Relaxed structures from a DFT study of an adlayer of HCOO on Rh(211)

They can include metastable forms and reference structures, such as a clean host or a free molecule. Learned potentials proposed many of the starting structures, and made any amorphous part.

A slab (C9H9O18Rh72), relaxed in rev-vdW-DF2 with the first 36 atoms held:
108
Lattice="10.4379 0 0 -2.0876 10.227 0 0 0 25" pbc="T T F"
Rh 9.394 0.852 6
Rh 7.307 2.557 6
Rh 5.219 4.261 6
Rh 3.131 5.966 6
Rh 1.044 7.67 6
Rh -1.044 9.375 6
Rh 3.479 0 6.778
Rh 1.392 1.704 6.778
Rh -0.696 3.409 6.778
Rh 7.654 5.114 6.778
Rh 5.567 6.818 6.778
Rh 3.479 8.523 6.778
Rh 5.915 0.852 7.556
Rh 3.827 2.557 7.556
Rh 1.74 4.261 7.556
Rh -0.348 5.966 7.556
Rh 8.002 7.67 7.556
Rh 5.915 9.375 7.556
Rh 0 0 8.334
Rh 8.35 1.704 8.334
Rh 6.263 3.409 8.334
Rh 4.175 5.114 8.334
Rh 2.088 6.818 8.334
Rh 0 8.523 8.334
Rh 2.436 0.852 9.112
Rh 0.348 2.557 9.112
Rh 8.698 4.261 9.112
Rh 6.611 5.966 9.112
Rh 4.523 7.67 9.112
Rh 2.436 9.375 9.112
Rh 6.959 0 9.89
Rh 4.871 1.704 9.89
Rh 2.783 3.409 9.89
Rh 0.696 5.114 9.89
Rh -1.392 6.818 9.89
Rh 6.959 8.523 9.89
Rh 9.397 0.857 10.61
Rh 7.29 2.554 10.644
Rh -1.041 9.357 10.643
Rh 5.208 4.24 10.668
Rh 3.115 5.949 10.653
Rh 1.032 7.644 10.682
Rh 1.379 1.696 11.431
Rh 9.73 3.398 11.432
Rh 7.639 5.106 11.431
Rh 5.549 6.794 11.421
Rh 3.458 8.513 11.418
Rh 1.39 10.218 11.419
Rh 5.929 0.849 12.192
Rh 3.795 2.553 12.24
Rh 1.714 4.253 12.243
Rh -0.364 5.953 12.239
Rh 7.982 7.68 12.193
Rh 5.908 9.369 12.168
Rh 10.428 0.009 12.931
Rh 8.362 1.695 12.93
Rh 6.278 3.45 12.997
Rh 4.149 5.08 12.974
Rh 2.136 6.841 13.004
Rh 0.032 8.559 12.976
Rh 2.417 0.854 13.749
Rh 0.328 2.541 13.744
Rh 6.597 6.009 13.73
Rh 4.55 7.686 13.697
Rh 2.48 9.426 13.747
Rh 8.726 4.24 13.753
Rh 7.032 0.05 14.396
Rh 6.984 8.614 14.397
Rh 4.816 1.627 14.497
Rh 8.922 6.73 14.505
Rh 2.755 3.373 14.583
Rh 0.615 5.087 14.584
O -0.161 8.219 15.034
O 6.143 3.144 15.087
O 2.077 6.565 15.068
O 1.885 0.109 15.71
O -0.07 1.989 15.702
O 8.23 3.619 15.723
O 4.114 7.296 15.662
O 6.273 5.779 15.776
O 3.732 4.553 15.914
C 3.013 6.764 15.943
C -0.356 9.122 15.931
O 2.296 9.167 15.876
C 7.095 3.162 15.952
O 7.429 0.266 16.426
O 1.97 2.691 16.414
O 7.137 9.115 16.41
O 4.654 1.089 16.491
O 0.172 4.775 16.548
O 8.284 6.539 16.468
C 0.81 2.226 16.578
C 7.108 6.113 16.662
C 2.393 10.085 16.73
H -0.641 8.751 16.928
H 6.855 2.767 16.953
H 2.765 6.562 16.99
C 6.33 9.914 16.964
C 4.138 4.167 17.113
H 4.183 3.075 17.273
H 0.534 1.974 17.621
C 0.257 5.589 17.565
O 0.606 6.762 17.605
H 6.765 6.005 17.708
H 2.307 9.79 17.794
O 4.459 4.973 17.978
H 6.501 10.124 18.038
H -0.048 5.053 18.497

A slab (C9H9O18Rh72), relaxed in rev-vdW-DF2 with the first 36 atoms held:
108
Lattice="10.4379 0 0 -2.0876 10.227 0 0 0 25" pbc="T T F"
Rh 9.394 0.852 6
Rh 7.307 2.557 6
Rh 5.219 4.261 6
Rh 3.131 5.966 6
Rh 1.044 7.67 6
Rh -1.044 9.375 6
Rh 3.479 0 6.778
Rh 1.392 1.704 6.778
Rh -0.696 3.409 6.778
Rh 7.654 5.114 6.778
Rh 5.567 6.818 6.778
Rh 3.479 8.523 6.778
Rh 5.915 0.852 7.556
Rh 3.827 2.557 7.556
Rh 1.74 4.261 7.556
Rh -0.348 5.966 7.556
Rh 8.002 7.67 7.556
Rh 5.915 9.375 7.556
Rh 0 0 8.334
Rh 8.35 1.704 8.334
Rh 6.263 3.409 8.334
Rh 4.175 5.114 8.334
Rh 2.088 6.818 8.334
Rh 0 8.523 8.334
Rh 2.436 0.852 9.112
Rh 0.348 2.557 9.112
Rh 8.698 4.261 9.112
Rh 6.611 5.966 9.112
Rh 4.523 7.67 9.112
Rh 2.436 9.375 9.112
Rh 6.959 0 9.89
Rh 4.871 1.704 9.89
Rh 2.783 3.409 9.89
Rh 0.696 5.114 9.89
Rh -1.392 6.818 9.89
Rh 6.959 8.523 9.89
Rh 9.397 0.845 10.621
Rh 7.289 2.555 10.632
Rh 3.126 5.949 10.648
Rh 5.201 4.239 10.678
Rh 1.024 7.658 10.658
Rh -1.062 9.355 10.672
Rh 1.397 1.695 11.416
Rh 9.729 3.396 11.416
Rh 7.645 5.108 11.42
Rh 5.564 6.792 11.419
Rh 3.455 8.496 11.428
Rh 1.394 10.21 11.424
Rh 5.928 0.832 12.19
Rh 3.818 2.554 12.227
Rh 1.718 4.25 12.212
Rh -0.355 5.942 12.236
Rh 7.989 7.677 12.212
Rh 5.899 9.366 12.178
Rh 0.016 0.046 12.948
Rh 8.345 1.699 12.916
Rh 6.302 3.433 12.976
Rh 4.194 5.156 12.991
Rh 2.059 6.795 12.958
Rh 0.047 8.552 12.989
Rh 2.464 0.885 13.743
Rh 0.351 2.589 13.72
Rh 4.516 7.676 13.7
Rh 2.482 9.378 13.747
Rh 8.727 4.246 13.752
Rh 6.659 5.981 13.762
Rh 7.003 0.031 14.397
Rh 4.826 1.618 14.489
Rh 2.721 3.343 14.538
Rh 8.99 6.745 14.5
Rh 6.853 8.436 14.495
Rh 0.685 5.122 14.586
O 8.005 10.084 15.042
O 6.109 3.155 15.071
O 3.993 4.969 15.072
O -0.185 8.364 15.079
O -0.151 1.975 15.671
O 8.219 3.515 15.71
O 4.236 7.118 15.666
O 2.115 0.258 15.768
O 1.692 6.387 15.843
C 10.033 0.79 15.919
C 7.074 3.08 15.922
O 6.495 5.653 15.922
C 3.964 5.928 15.939
O 2.412 9.126 15.852
C -0.226 9.278 15.971
O 4.671 1.073 16.473
O 0.347 4.333 16.534
O 8.531 6.447 16.491
O 5.131 10.19 16.495
O 2.286 3.138 16.569
O 6.457 8.363 16.603
C 2.484 10.057 16.701
C 7.39 5.959 16.75
H 6.826 2.615 16.892
H 9.781 0.503 16.952
H 3.788 5.649 16.987
C 1.259 6.733 17.042
H -0.498 8.95 16.991
C 1.241 3.636 17.084
C 5.687 9.224 17.101
H 0.162 6.712 17.174
H 7.173 5.775 17.82
H 2.432 9.742 17.762
O 2.017 7.06 17.951
H 1.102 3.434 18.166
H 5.495 9.151 18.191

A slab (C10H10O20Rh72), relaxed in rev-vdW-DF2 with the first 36 atoms held:
112
Lattice="10.4379 0 0 -2.0876 10.227 0 0 0 25" pbc="T T F"
Rh 9.394 0.852 6
Rh 7.307 2.557 6
Rh 5.219 4.261 6
Rh 3.131 5.966 6
Rh 1.044 7.67 6
Rh -1.044 9.375 6
Rh 3.479 0 6.778
Rh 1.392 1.704 6.778
Rh -0.696 3.409 6.778
Rh 7.654 5.114 6.778
Rh 5.567 6.818 6.778
Rh 3.479 8.523 6.778
Rh 5.915 0.852 7.556
Rh 3.827 2.557 7.556
Rh 1.74 4.261 7.556
Rh -0.348 5.966 7.556
Rh 8.002 7.67 7.556
Rh 5.915 9.375 7.556
Rh 0 0 8.334
Rh 8.35 1.704 8.334
Rh 6.263 3.409 8.334
Rh 4.175 5.114 8.334
Rh 2.088 6.818 8.334
Rh 0 8.523 8.334
Rh 2.436 0.852 9.112
Rh 0.348 2.557 9.112
Rh 8.698 4.261 9.112
Rh 6.611 5.966 9.112
Rh 4.523 7.67 9.112
Rh 2.436 9.375 9.112
Rh 6.959 0 9.89
Rh 4.871 1.704 9.89
Rh 2.783 3.409 9.89
Rh 0.696 5.114 9.89
Rh -1.392 6.818 9.89
Rh 6.959 8.523 9.89
Rh 9.373 0.842 10.653
Rh 7.283 2.547 10.659
Rh 5.2 4.25 10.657
Rh 3.11 5.956 10.653
Rh 1.02 7.66 10.659
Rh -1.062 9.363 10.657
Rh 1.394 1.688 11.409
Rh 9.741 3.393 11.412
Rh 7.658 5.097 11.414
Rh 5.569 6.802 11.409
Rh 3.479 8.507 11.412
Rh 1.395 10.211 11.414
Rh 5.911 0.833 12.231
Rh 3.827 2.538 12.226
Rh 1.735 4.241 12.204
Rh -0.351 5.946 12.231
Rh 8.002 7.652 12.226
Rh 5.91 9.355 12.204
Rh 0.021 0.031 12.943
Rh 8.367 1.74 12.948
Rh 4.196 5.144 12.943
Rh 2.104 6.854 12.948
Rh 6.277 3.439 12.961
Rh 0.015 8.553 12.961
Rh 2.484 0.863 13.721
Rh 0.385 2.56 13.726
Rh 8.741 4.268 13.737
Rh 6.66 5.976 13.721
Rh 4.561 7.673 13.726
Rh 2.478 9.381 13.737
Rh 2.713 3.294 14.524
Rh 0.628 4.997 14.53
Rh 6.888 8.408 14.524
Rh 4.803 10.11 14.53
Rh 4.813 1.603 14.569
Rh 8.988 6.716 14.569
O 7.995 1.592 15.028
O 5.92 3.314 15.042
O 3.818 5.005 15.033
O 1.733 6.705 15.028
O -0.343 8.427 15.042
O 7.993 10.118 15.033
O 2.177 0.281 15.707
O 8.472 3.644 15.745
O 6.352 5.395 15.707
O 2.209 8.758 15.744
O 0.099 1.943 15.758
O 4.274 7.057 15.758
C 10.177 0.77 15.957
C 8.085 2.479 15.957
C 6.015 4.223 15.951
C 3.914 5.883 15.957
C 1.823 7.593 15.957
C -0.248 9.337 15.951
O 4.471 1.096 16.508
O 8.647 6.209 16.508
O 2.407 3.151 16.602
O 0.626 4.566 16.588
O 6.582 8.265 16.602
O 4.801 9.679 16.588
H 9.938 0.441 16.985
H 7.777 2.172 16.971
H 5.803 3.89 16.981
H 3.675 5.554 16.985
H 1.514 7.285 16.97
H -0.46 9.004 16.982
C 1.464 3.8 17.141
C 5.639 8.914 17.14
C 4.981 1.369 17.659
C -1.281 6.483 17.659
O 5.903 2.134 17.965
O -0.359 7.247 17.965
H 1.369 3.695 18.241
H 5.544 8.808 18.241
H 4.454 0.794 18.459
H 8.63 5.908 18.459

A slab (C10H10O20Rh72), relaxed in rev-vdW-DF2 with the first 36 atoms held:
112
Lattice="10.4379 0 0 -2.0876 10.227 0 0 0 25" pbc="T T F"
Rh 9.394 0.852 6
Rh 7.307 2.557 6
Rh 5.219 4.261 6
Rh 3.131 5.966 6
Rh 1.044 7.67 6
Rh -1.044 9.375 6
Rh 3.479 0 6.778
Rh 1.392 1.704 6.778
Rh -0.696 3.409 6.778
Rh 7.654 5.114 6.778
Rh 5.567 6.818 6.778
Rh 3.479 8.523 6.778
Rh 5.915 0.852 7.556
Rh 3.827 2.557 7.556
Rh 1.74 4.261 7.556
Rh -0.348 5.966 7.556
Rh 8.002 7.67 7.556
Rh 5.915 9.375 7.556
Rh 0 0 8.334
Rh 8.35 1.704 8.334
Rh 6.263 3.409 8.334
Rh 4.175 5.114 8.334
Rh 2.088 6.818 8.334
Rh 0 8.523 8.334
Rh 2.436 0.852 9.112
Rh 0.348 2.557 9.112
Rh 8.698 4.261 9.112
Rh 6.611 5.966 9.112
Rh 4.523 7.67 9.112
Rh 2.436 9.375 9.112
Rh 6.959 0 9.89
Rh 4.871 1.704 9.89
Rh 2.783 3.409 9.89
Rh 0.696 5.114 9.89
Rh -1.392 6.818 9.89
Rh 6.959 8.523 9.89
Rh 9.375 0.843 10.655
Rh 7.281 2.546 10.661
Rh 5.198 4.247 10.654
Rh 3.11 5.954 10.653
Rh 1.025 7.661 10.653
Rh -1.064 9.366 10.66
Rh 1.397 1.692 11.413
Rh 9.743 3.391 11.408
Rh 7.653 5.095 11.409
Rh 5.57 6.802 11.404
Rh 3.48 8.508 11.412
Rh 1.395 10.213 11.416
Rh 5.911 0.834 12.235
Rh 3.819 2.542 12.241
Rh 1.74 4.245 12.238
Rh -0.354 5.945 12.203
Rh 8.004 7.654 12.223
Rh 5.911 9.354 12.201
Rh 8.363 1.738 12.946
Rh 4.197 5.149 12.929
Rh 2.11 6.851 12.945
Rh 0.021 0.033 12.956
Rh 6.271 3.44 12.964
Rh 0.021 8.553 12.953
Rh 2.488 0.854 13.727
Rh 0.384 2.57 13.713
Rh 8.729 4.263 13.724
Rh 6.653 5.979 13.72
Rh 4.568 7.671 13.729
Rh 2.482 9.381 13.737
Rh 0.611 5.001 14.531
Rh 8.969 6.71 14.523
Rh 6.906 8.42 14.514
Rh 4.811 10.103 14.533
Rh 4.819 1.602 14.579
Rh 2.682 3.269 14.598
O 7.987 1.591 15.026
O 3.821 4.998 14.984
O 1.745 6.696 15.035
O -0.339 8.396 15.048
O 5.898 3.337 15.05
O 8.011 10.153 15.055
O 2.196 0.246 15.703
O 0.112 2.01 15.7
O 8.437 3.643 15.744
O 6.396 5.402 15.727
O 4.282 7.031 15.757
O 2.222 8.752 15.752
C 3.903 5.856 15.93
C -0.262 9.314 15.944
C 10.22 0.837 15.952
C 8.075 2.47 15.959
C 6.018 4.238 15.964
C 1.848 7.584 15.954
O 4.532 1.036 16.508
O 0.249 4.882 16.602
O 8.924 6.319 16.587
O 6.625 8.236 16.58
O 4.848 9.655 16.592
O 2.682 3.325 16.663
H 3.617 5.491 16.931
H 10.041 0.553 17.002
H 7.785 2.154 16.975
H 5.792 3.908 16.991
H 1.604 7.263 16.983
H -0.534 9.035 16.978
C -0.696 5.529 17.137
C 5.694 8.888 17.133
C 5.05 1.312 17.656
C 2.237 2.799 17.776
O 1.619 1.772 18.005
O 5.936 2.118 17.958
H -0.811 5.399 18.232
H 5.617 8.783 18.234
H 4.561 0.701 18.453
H 2.541 3.463 18.63

A slab (C10H10O20Rh72), relaxed in rev-vdW-DF2 with the first 36 atoms held:
112
Lattice="10.4379 0 0 -2.0876 10.227 0 0 0 25" pbc="T T F"
Rh 9.394 0.852 6
Rh 7.307 2.557 6
Rh 5.219 4.261 6
Rh 3.131 5.966 6
Rh 1.044 7.67 6
Rh -1.044 9.375 6
Rh 3.479 0 6.778
Rh 1.392 1.704 6.778
Rh -0.696 3.409 6.778
Rh 7.654 5.114 6.778
Rh 5.567 6.818 6.778
Rh 3.479 8.523 6.778
Rh 5.915 0.852 7.556
Rh 3.827 2.557 7.556
Rh 1.74 4.261 7.556
Rh -0.348 5.966 7.556
Rh 8.002 7.67 7.556
Rh 5.915 9.375 7.556
Rh 0 0 8.334
Rh 8.35 1.704 8.334
Rh 6.263 3.409 8.334
Rh 4.175 5.114 8.334
Rh 2.088 6.818 8.334
Rh 0 8.523 8.334
Rh 2.436 0.852 9.112
Rh 0.348 2.557 9.112
Rh 8.698 4.261 9.112
Rh 6.611 5.966 9.112
Rh 4.523 7.67 9.112
Rh 2.436 9.375 9.112
Rh 6.959 0 9.89
Rh 4.871 1.704 9.89
Rh 2.783 3.409 9.89
Rh 0.696 5.114 9.89
Rh -1.392 6.818 9.89
Rh 6.959 8.523 9.89
Rh 9.373 0.842 10.654
Rh 7.285 2.545 10.653
Rh 5.197 4.251 10.65
Rh 3.109 5.956 10.654
Rh 1.018 7.659 10.661
Rh -1.064 9.363 10.658
Rh 1.393 1.686 11.412
Rh 9.742 3.394 11.414
Rh 7.663 5.104 11.41
Rh 5.57 6.802 11.41
Rh 3.477 8.505 11.413
Rh 1.394 10.21 11.413
Rh 5.911 0.835 12.235
Rh 3.833 2.536 12.23
Rh 1.736 4.239 12.205
Rh -0.351 5.944 12.236
Rh 8.002 7.652 12.229
Rh 5.909 9.355 12.204
Rh 0.018 0.03 12.946
Rh 8.368 1.74 12.949
Rh 6.293 3.456 12.918
Rh 4.196 5.144 12.94
Rh 2.102 6.85 12.952
Rh 0.014 8.551 12.963
Rh 2.482 0.862 13.722
Rh 0.381 2.561 13.728
Rh 6.661 5.977 13.734
Rh 4.561 7.669 13.725
Rh 2.474 9.379 13.736
Rh 8.742 4.267 13.751
Rh 2.711 3.289 14.523
Rh 0.633 4.998 14.537
Rh 6.888 8.409 14.528
Rh 4.8 10.1 14.53
Rh 4.798 1.585 14.56
Rh 8.991 6.718 14.572
O 7.973 1.585 15.033
O 5.908 3.335 14.955
O 3.803 5.008 15.032
O 1.721 6.727 15.041
O 7.996 10.12 15.041
O -0.358 8.452 15.05
O 2.216 0.292 15.729
O 6.333 5.372 15.735
O 0.086 1.95 15.759
O 8.441 3.628 15.775
O 4.27 7.057 15.755
O 2.212 8.777 15.754
C 5.978 4.192 15.909
C 10.168 0.777 15.963
C 8.032 2.468 15.965
C 3.905 5.885 15.957
C 1.826 7.61 15.97
C -0.253 9.353 15.961
O 8.642 6.202 16.503
O 5.011 1.595 16.576
O 2.402 3.115 16.591
O 0.647 4.561 16.594
O 6.581 8.256 16.604
O 4.804 9.672 16.587
H 5.699 3.818 16.909
H 9.926 0.452 16.991
H 7.701 2.147 16.969
H 3.666 5.559 16.986
H 1.529 7.304 16.987
H -0.481 9.023 16.989
C 1.473 3.775 17.139
C 5.637 8.903 17.143
H 3.864 0.149 17.488
C 4.588 0.966 17.65
C -1.28 6.492 17.65
O -0.355 7.258 17.936
H 1.381 3.66 18.238
H 5.534 8.796 18.241
H 8.635 5.93 18.46
O 4.994 1.284 18.761

A slab (C10H10O20Rh72), relaxed in rev-vdW-DF2 with the first 36 atoms held:
112
Lattice="10.4379 0 0 -2.0876 10.227 0 0 0 25" pbc="T T F"
Rh 9.394 0.852 6
Rh 7.307 2.557 6
Rh 5.219 4.261 6
Rh 3.131 5.966 6
Rh 1.044 7.67 6
Rh -1.044 9.375 6
Rh 3.479 0 6.778
Rh 1.392 1.704 6.778
Rh -0.696 3.409 6.778
Rh 7.654 5.114 6.778
Rh 5.567 6.818 6.778
Rh 3.479 8.523 6.778
Rh 5.915 0.852 7.556
Rh 3.827 2.557 7.556
Rh 1.74 4.261 7.556
Rh -0.348 5.966 7.556
Rh 8.002 7.67 7.556
Rh 5.915 9.375 7.556
Rh 0 0 8.334
Rh 8.35 1.704 8.334
Rh 6.263 3.409 8.334
Rh 4.175 5.114 8.334
Rh 2.088 6.818 8.334
Rh 0 8.523 8.334
Rh 2.436 0.852 9.112
Rh 0.348 2.557 9.112
Rh 8.698 4.261 9.112
Rh 6.611 5.966 9.112
Rh 4.523 7.67 9.112
Rh 2.436 9.375 9.112
Rh 6.959 0 9.89
Rh 4.871 1.704 9.89
Rh 2.783 3.409 9.89
Rh 0.696 5.114 9.89
Rh -1.392 6.818 9.89
Rh 6.959 8.523 9.89
Rh 9.377 0.848 10.646
Rh 7.303 2.545 10.639
Rh 5.207 4.257 10.636
Rh -1.044 9.367 10.632
Rh 3.112 5.944 10.679
Rh 1.027 7.659 10.686
Rh 1.375 1.686 11.425
Rh 9.744 3.396 11.426
Rh 7.646 5.096 11.409
Rh 5.551 6.808 11.422
Rh 3.482 8.505 11.421
Rh 1.387 10.212 11.426
Rh 5.897 0.844 12.208
Rh 3.82 2.538 12.225
Rh 1.749 4.24 12.225
Rh -0.367 5.944 12.228
Rh 7.994 7.661 12.217
Rh 5.938 9.357 12.194
Rh 10.43 0.003 12.945
Rh 6.242 3.393 12.935
Rh 8.371 1.73 12.965
Rh 4.214 5.133 12.981
Rh 2.119 6.854 12.998
Rh -0.003 8.55 12.992
Rh 2.428 0.881 13.727
Rh 0.391 2.556 13.736
Rh 8.671 4.273 13.728
Rh 6.63 5.962 13.699
Rh 2.451 9.373 13.74
Rh 4.591 7.7 13.751
Rh 4.891 1.698 14.449
Rh 0.601 4.997 14.527
Rh 7.026 8.616 14.457
Rh 4.822 10.139 14.495
Rh 2.773 3.343 14.592
Rh 8.974 6.715 14.563
O 8.085 1.509 15.017
O 1.889 6.567 15.05
O 4.108 4.882 15.058
O -0.434 8.48 15.069
O 8.064 3.638 15.644
O 6.196 5.417 15.622
O 2.01 0.365 15.682
O 0.08 2.174 15.728
O 2.085 8.683 15.729
C 7.869 2.436 15.892
C 5.071 4.98 15.919
O 4.483 7.422 15.863
C 1.873 7.474 15.966
C -0.381 9.419 15.957
O 4.644 1.142 16.348
O 0.225 4.324 16.43
O 8.568 6.137 16.44
O 7.282 8.66 16.456
O 4.62 9.59 16.474
O 2.612 2.997 16.614
C 0.074 3.078 16.611
C 4.524 8.356 16.714
H 7.543 2.119 16.89
H 4.876 4.67 16.948
H 1.656 7.125 16.987
H -0.574 9.117 16.994
O 9.273 0.447 17.547
C 4.966 1.683 17.483
C 7.316 9.464 17.497
H -0.119 2.735 17.643
C 2.672 3.841 17.616
O 2.792 5.058 17.613
C 9.119 6.449 17.572
O 5.594 2.722 17.674
O -0.385 7.212 17.806
H 4.448 8.055 17.776
H 4.596 1.066 18.333
H 8.603 5.908 18.401
H 7.5 8.867 18.424
H 2.589 3.278 18.578

A slab (C12H12O24Rh72), relaxed in rev-vdW-DF2 with the first 36 atoms held:
120
Lattice="10.4379 0 0 -2.0876 10.227 0 0 0 25" pbc="T T F"
Rh 9.394 0.852 6
Rh 7.307 2.557 6
Rh 5.219 4.261 6
Rh 3.131 5.966 6
Rh 1.044 7.67 6
Rh -1.044 9.375 6
Rh 3.479 0 6.778
Rh 1.392 1.704 6.778
Rh -0.696 3.409 6.778
Rh 7.654 5.114 6.778
Rh 5.567 6.818 6.778
Rh 3.479 8.523 6.778
Rh 5.915 0.852 7.556
Rh 3.827 2.557 7.556
Rh 1.74 4.261 7.556
Rh -0.348 5.966 7.556
Rh 8.002 7.67 7.556
Rh 5.915 9.375 7.556
Rh 0 0 8.334
Rh 8.35 1.704 8.334
Rh 6.263 3.409 8.334
Rh 4.175 5.114 8.334
Rh 2.088 6.818 8.334
Rh 0 8.523 8.334
Rh 2.436 0.852 9.112
Rh 0.348 2.557 9.112
Rh 8.698 4.261 9.112
Rh 6.611 5.966 9.112
Rh 4.523 7.67 9.112
Rh 2.436 9.375 9.112
Rh 6.959 0 9.89
Rh 4.871 1.704 9.89
Rh 2.783 3.409 9.89
Rh 0.696 5.114 9.89
Rh -1.392 6.818 9.89
Rh 6.959 8.523 9.89
Rh 9.391 0.83 10.649
Rh 5.216 4.239 10.649
Rh 1.041 7.648 10.649
Rh 7.301 2.535 10.652
Rh 3.126 5.944 10.652
Rh -1.05 9.353 10.652
Rh 3.467 0.005 11.413
Rh 1.377 1.708 11.416
Rh 9.73 3.414 11.413
Rh 7.639 5.117 11.415
Rh 5.555 6.823 11.413
Rh 3.464 8.526 11.415
Rh 5.89 0.85 12.242
Rh 3.807 2.557 12.238
Rh 1.715 4.259 12.242
Rh -0.369 5.966 12.238
Rh 7.978 7.668 12.242
Rh 5.894 9.375 12.238
Rh 0.021 0.012 12.945
Rh 8.383 1.728 12.918
Rh 6.284 3.421 12.945
Rh 4.207 5.137 12.918
Rh 2.108 6.83 12.945
Rh 0.032 8.546 12.919
Rh 2.423 0.894 13.715
Rh 0.339 2.594 13.735
Rh 8.686 4.303 13.714
Rh 6.601 6.003 13.735
Rh 4.511 7.712 13.715
Rh 2.426 9.412 13.735
Rh 4.729 1.599 14.615
Rh 2.658 3.308 14.572
Rh 0.554 5.008 14.615
Rh 8.921 6.717 14.573
Rh 6.817 8.417 14.615
Rh 4.746 10.126 14.573
O 8.352 1.292 14.955
O 6.231 2.97 15.003
O 4.176 4.701 14.955
O 2.055 6.379 15.003
O 0.001 8.11 14.956
O 8.318 9.788 15.003
O 1.889 0.448 15.664
O -0.186 2.144 15.711
O 8.153 3.857 15.664
O 6.077 5.553 15.711
O 3.977 7.266 15.664
O 1.902 8.962 15.711
C 9.17 1.561 15.917
C 7.116 3.209 15.908
C 4.995 4.97 15.916
C 2.941 6.617 15.908
C 0.82 8.379 15.917
C -1.235 10.026 15.908
O 6.685 0.116 16.557
O 4.236 1.245 16.559
O 2.51 3.525 16.557
O 0.061 4.654 16.559
O 8.773 6.935 16.557
O 6.324 8.063 16.559
H 8.887 1.225 16.927
H 6.887 2.855 16.925
H 4.712 4.635 16.927
H 2.712 6.263 16.925
H 0.537 8.044 16.928
H -1.464 9.672 16.925
H 1.538 1.86 17.303
H 7.803 5.27 17.304
H 3.626 8.679 17.303
C 1.974 2.835 17.555
C 8.237 6.245 17.555
C 4.061 9.654 17.555
C 4.552 1.854 17.674
C 0.377 5.263 17.674
C 6.639 8.672 17.674
O 5.193 2.886 17.838
O 1.018 6.295 17.839
O 7.28 9.704 17.84
H 4.131 1.306 18.543
H -0.045 4.715 18.543
H 6.217 8.124 18.543
O 2.007 3.283 18.688
O 8.269 6.695 18.688
O 4.095 10.103 18.688

A slab (C12H12O24Rh72), relaxed in rev-vdW-DF2 with the first 36 atoms held:
120
Lattice="10.4379 0 0 -2.0876 10.227 0 0 0 25" pbc="T T F"
Rh 9.394 0.852 6
Rh 7.307 2.557 6
Rh 5.219 4.261 6
Rh 3.131 5.966 6
Rh 1.044 7.67 6
Rh -1.044 9.375 6
Rh 3.479 0 6.778
Rh 1.392 1.704 6.778
Rh -0.696 3.409 6.778
Rh 7.654 5.114 6.778
Rh 5.567 6.818 6.778
Rh 3.479 8.523 6.778
Rh 5.915 0.852 7.556
Rh 3.827 2.557 7.556
Rh 1.74 4.261 7.556
Rh -0.348 5.966 7.556
Rh 8.002 7.67 7.556
Rh 5.915 9.375 7.556
Rh 0 0 8.334
Rh 8.35 1.704 8.334
Rh 6.263 3.409 8.334
Rh 4.175 5.114 8.334
Rh 2.088 6.818 8.334
Rh 0 8.523 8.334
Rh 2.436 0.852 9.112
Rh 0.348 2.557 9.112
Rh 8.698 4.261 9.112
Rh 6.611 5.966 9.112
Rh 4.523 7.67 9.112
Rh 2.436 9.375 9.112
Rh 6.959 0 9.89
Rh 4.871 1.704 9.89
Rh 2.783 3.409 9.89
Rh 0.696 5.114 9.89
Rh -1.392 6.818 9.89
Rh 6.959 8.523 9.89
Rh 9.392 0.829 10.649
Rh 5.216 4.24 10.649
Rh 7.299 2.538 10.651
Rh 3.125 5.947 10.651
Rh 1.038 7.651 10.657
Rh -1.048 9.35 10.659
Rh 1.378 1.706 11.412
Rh 9.732 3.415 11.408
Rh 7.64 5.119 11.417
Rh 5.557 6.826 11.413
Rh 3.463 8.526 11.415
Rh 1.374 10.225 11.418
Rh 5.89 0.851 12.24
Rh 3.808 2.555 12.237
Rh 1.723 4.255 12.236
Rh -0.366 5.962 12.23
Rh 7.976 7.668 12.241
Rh 5.894 9.377 12.239
Rh 0.022 0.011 12.944
Rh 8.383 1.73 12.91
Rh 6.286 3.423 12.949
Rh 4.211 5.14 12.915
Rh 2.108 6.831 12.948
Rh 0.018 8.527 12.967
Rh 2.425 0.889 13.711
Rh 0.34 2.591 13.721
Rh 8.687 4.307 13.71
Rh 6.602 6.01 13.738
Rh 4.516 7.713 13.714
Rh 2.421 9.413 13.727
Rh 4.733 1.604 14.614
Rh 2.659 3.3 14.571
Rh 0.571 5.008 14.587
Rh 8.938 6.734 14.583
Rh 6.828 8.427 14.618
Rh 4.739 10.122 14.57
O 8.321 1.307 14.936
O 4.152 4.713 14.945
O 6.213 2.997 15.007
O 2.049 6.4 15.005
O -0.023 8.127 15.05
O 8.308 9.817 15.002
O 1.883 0.475 15.661
O -0.207 2.144 15.683
O 8.155 3.855 15.652
O 6.053 5.56 15.709
O 3.981 7.272 15.663
O 1.917 8.987 15.697
C 9.129 1.606 15.898
C 7.1 3.254 15.913
C 4.976 4.969 15.908
C 2.937 6.636 15.908
C -1.269 10.105 15.919
C 0.843 8.416 15.966
O 6.638 0.114 16.55
O 0.114 4.55 16.499
O 8.471 6.251 16.473
O 4.235 1.258 16.559
O 2.549 3.496 16.561
O 6.381 8.086 16.579
H 8.823 1.321 16.915
H 6.854 2.938 16.939
H 4.694 4.616 16.913
H 2.699 6.288 16.926
H -1.518 9.811 16.948
H 0.588 8.141 17
H 1.483 1.883 17.292
H 3.671 8.628 17.289
C 4.032 9.633 17.541
C 1.989 2.821 17.554
C 0.382 5.147 17.626
C 8.646 6.861 17.608
C 4.551 1.853 17.681
C 6.604 8.766 17.676
O 1.011 6.18 17.824
O -1.28 7.949 17.838
O 7.098 9.874 17.827
O 5.195 2.88 17.864
H 8.241 6.234 18.437
H 4.119 1.298 18.54
H -0.063 4.581 18.474
H 6.246 8.184 18.556
O 2.066 3.243 18.696
O 4.01 10.084 18.674
